Relaxed crystal structures

Sc4GaS5 (R-3m), relaxed in r2SCAN:
{"group": "R-3m", "cell": {"a": 3.695, "c": 48.073}, "sites": [["Ga", "3a", 0, 0, 0], ["Sc", "6c", 0, 0, 0.4059], ["Sc", "6c", 0, 0, 0.1981], ["S", "6c", 0, 0, 0.2909], ["S", "6c", 0, 0, 0.1042], ["S", "3b", 0, 0, 0.5]]}

ScGaS2 (R-3m), relaxed in r2SCAN:
{"group": "R-3m", "cell": {"a": 3.734, "c": 20.863}, "sites": [["Ga", "3a", 0, 0, 0], ["Sc", "3b", 0, 0, 0.5], ["S", "6c", 0, 0, 0.236]]}

Ir2Ga2Al (I4/mmm), relaxed in r2SCAN:
{"group": "I4/mmm", "cell": {"a": 3.184, "c": 13.883}, "sites": [["Al", "2a", 0, 0, 0], ["Ir", "4e", 0, 0, 0.3948], ["Ga", "4e", 0, 0, 0.1978]]}

Ir2Ga2Al (Immm), relaxed in r2SCAN:
{"group": "Immm", "cell": {"a": 2.951, "b": 3.45, "c": 13.761}, "sites": [["Al", "2a", 0, 0, 0], ["Ir", "4i", 0, 0, 0.395], ["Ga", "4i", 0, 0, 0.1972]]}

Sc4Ir3Hg2 (I4/mmm), relaxed in r2SCAN:
{"group": "I4/mmm", "cell": {"a": 3.165, "c": 32.853}, "sites": [["Ir", "2a", 0, 0, 0], ["Ir", "4e", 0, 0, 0.1021], ["Sc", "4e", 0, 0, 0.4498], ["Sc", "4e", 0, 0, 0.3487], ["Hg", "4e", 0, 0, 0.2159]]}

Sc4Ir3Tl2 (I4/mmm), relaxed in r2SCAN:
{"group": "I4/mmm", "cell": {"a": 3.175, "c": 34.765}, "sites": [["Ir", "2a", 0, 0, 0], ["Ir", "4e", 0, 0, 0.0965], ["Sc", "4e", 0, 0, 0.4529], ["Sc", "4e", 0, 0, 0.358], ["Tl", "4e", 0, 0, 0.2125]]}

Sc3Ir4Hg2 (I4/mmm), relaxed in r2SCAN:
{"group": "I4/mmm", "cell": {"a": 3.207, "c": 30.547}, "sites": [["Sc", "2a", 0, 0, 0], ["Sc", "4e", 0, 0, 0.1056], ["Ir", "4e", 0, 0, 0.4485], ["Ir", "4e", 0, 0, 0.3465], ["Hg", "4e", 0, 0, 0.2133]]}

Sc4Ir3Cd2 (I4/mmm), relaxed in r2SCAN:
{"group": "I4/mmm", "cell": {"a": 3.159, "c": 32.951}, "sites": [["Ir", "2a", 0, 0, 0], ["Ir", "4e", 0, 0, 0.1021], ["Sc", "4e", 0, 0, 0.4498], ["Sc", "4e", 0, 0, 0.349], ["Cd", "4e", 0, 0, 0.219]]}

Sc4Ir3Hg2 (Cmmm), relaxed in r2SCAN:
{"group": "Cmmm", "cell": {"a": 3.151, "b": 34.012, "c": 3.138}, "sites": [["Ir", "2a", 0, 0, 0], ["Ir", "4i", 0, 0.0995, 0], ["Sc", "4j", 0, 0.4513, 0.5], ["Sc", "4j", 0, 0.3531, 0.5], ["Hg", "4i", 0, 0.2127, 0]]}

Sc4Ir3Hg2 (R-3m), relaxed in r2SCAN:
{"group": "R-3m", "cell": {"a": 4.521, "c": 29.783}, "sites": [["Hg", "6c", 0, 0, 0.3044], ["Sc", "6c", 0, 0, 0.4073], ["Sc", "6c", 0, 0, 0.198], ["Ir", "6c", 0, 0, 0.1065], ["Ir", "3b", 0, 0, 0.5]]}
